Relaxed point defects in Hg6Ga2Se9 (P-4n2)

Each is one defect in a periodic cell, named by the atoms that it adds and removes. Nearby atoms may have rearranged, and its site needn't be the most stable one. Unless it was free, the lattice is the bulk crystal's, which may come from another functional.

One interstitial Hg atom (Ga16Hg49Se72, charge +2), relaxed in r2SCAN:
137
Lattice="0 12.56 -12.1404 12.56 0 -12.1404 -12.56 0 -12.1404" pbc="T T T"
Hg 0.145 10.3 -31.686
Se 0.285 8.098 -30.33
Se -4.443 12.276 -30.338
Hg -2.246 12.327 -28.968
Hg -1.899 8.163 -28.818
Ga 2.121 8.405 -28.804
Se 2.218 10.451 -27.47
Se -1.821 6.003 -27.289
Se 1.828 6.56 -27.287
Se -5.997 10.733 -27.304
Se 6.57 10.723 -27.327
Se -2.116 10.348 -27.152
Hg -4.036 6.004 -25.939
Hg 4.045 6.551 -25.938
Hg -8.211 10.381 -25.944
Ga -4.152 10.38 -25.814
Ga 8.413 10.424 -25.807
Hg 4.393 10.677 -25.804
Hg -0.223 2.25 -25.677
Hg 0.224 10.313 -25.679
Se -4.025 8.383 -24.446
Se -4.154 12.394 -24.41
Se -0.304 4.436 -24.283
Se 0.308 8.129 -24.282
Se 8.098 12.266 -24.295
Se 12.504 12.547 -24.309
Se -4.184 4.048 -24.128
Se -8.409 8.422 -24.128
Se 4.189 8.51 -24.126
Hg 10.269 12.334 -22.877
Ga -2.154 4.127 -22.768
Hg 1.851 4.432 -22.764
Hg -1.846 8.133 -22.76
Hg -6.046 8.328 -22.768
Ga 2.158 8.438 -22.768
Hg -6.285 12.555 -22.763
Hg -2.042 12.341 -22.75
Hg 6.509 8.575 -22.645
Se -2.226 2.098 -21.403
Se -10.416 10.429 -21.401
Se 2.233 10.466 -21.401
Se -1.846 5.973 -21.247
Se -6.292 6.224 -21.217
Se 6.297 6.339 -21.215
Se 1.848 6.59 -21.249
Se 6.575 10.746 -21.23
Se 2.106 2.251 -21.083
Se -2.104 10.31 -21.079
Se 10.441 10.348 -21.086
Se -6.125 10.435 -21.112
Hg -4.029 6.056 -19.847
Hg 8.555 6.092 -19.85
Hg -8.547 6.469 -19.85
Hg 4.029 6.5 -19.847
Hg -4.394 1.892 -19.722
Ga 4.104 2.126 -19.714
Ga -4.107 10.434 -19.716
Ga 8.416 10.431 -19.717
Hg 4.4 10.67 -19.718
Hg -0.273 2.246 -19.587
Hg 0.276 10.32 -19.587
Hg -8.452 10.626 -19.588
Se 4.07 4.161 -18.374
Se -4.066 8.399 -18.376
Se 8.505 8.401 -18.352
Se -8.496 4.163 -18.349
Se 0.014 0.012 -18.203
Se 4.457 0.28 -18.225
Se -0.283 4.457 -18.233
Se 0.28 8.105 -18.236
Se -4.453 12.28 -18.224
Se -0.008 12.556 -18.206
Se -4.171 4.065 -18.055
Se 4.174 8.494 -18.055
Se 8.406 4.122 -18.022
Se -8.396 8.44 -18.019
Hg 2.254 0.218 -16.794
Hg -2.246 12.344 -16.8
Ga -2.13 4.164 -16.715
Ga 10.45 4.156 -16.665
Hg -10.651 4.396 -16.671
Hg 1.881 4.377 -16.711
Hg -1.882 8.183 -16.707
Ga 2.128 8.401 -16.722
Hg -6.494 4.03 -16.584
Hg 6.051 4.028 -16.559
Hg -6.04 8.525 -16.556
Hg 6.502 8.527 -16.59
Se -2.157 2.12 -15.362
Se 2.161 10.443 -15.365
Se 10.348 2.11 -15.331
Se -6.558 1.824 -15.163
Se 5.994 1.833 -15.187
Se -1.823 6.002 -15.194
Se -6.28 6.267 -15.177
Se 6.29 6.291 -15.182
Se 1.82 6.563 -15.199
Se -10.439 2.211 -15.009
Se 2.122 2.222 -15.035
Se -2.119 10.341 -15.035
Hg -4.342 2.144 -13.796
Hg -4.015 6.13 -13.816
Hg 4.018 6.419 -13.838
Hg 8.174 1.878 -13.667
Ga 4.149 2.135 -13.667
Ga -8.402 2.171 -13.67
Hg -0.185 2.273 -13.533
Hg 0.187 10.291 -13.536
Se -8.401 0.151 -12.278
Se -8.526 4.172 -12.305
Se 4.067 4.158 -12.297
Se -4.061 8.402 -12.293
Se 0.058 0.017 -12.168
Se 4.467 0.293 -12.155
Se -0.271 4.463 -12.147
Se 0.274 8.104 -12.147
Se -4.146 4.123 -11.987
Hg 2.295 0.227 -10.738
Hg -10.506 0.233 -10.624
Hg -6.508 4.237 -10.625
Ga -2.103 4.181 -10.626
Hg 1.903 4.386 -10.623
Hg -1.899 8.189 -10.621
Ga 2.107 8.388 -10.627
Hg 6.054 3.988 -10.508
Se -2.144 2.141 -9.256
Se 5.991 1.816 -9.091
Se -1.817 6.009 -9.1
Se 1.825 6.559 -9.1
Se -6.438 2.123 -8.973
Se 2.128 2.22 -8.952
Ga 4.151 2.137 -7.577
Hg -4.121 1.935 -7.451
Hg -0.132 2.269 -7.414
Se 4.447 0.29 -6.059
Se -0.273 4.464 -6.047
Hg 2.251 0.238 -4.688
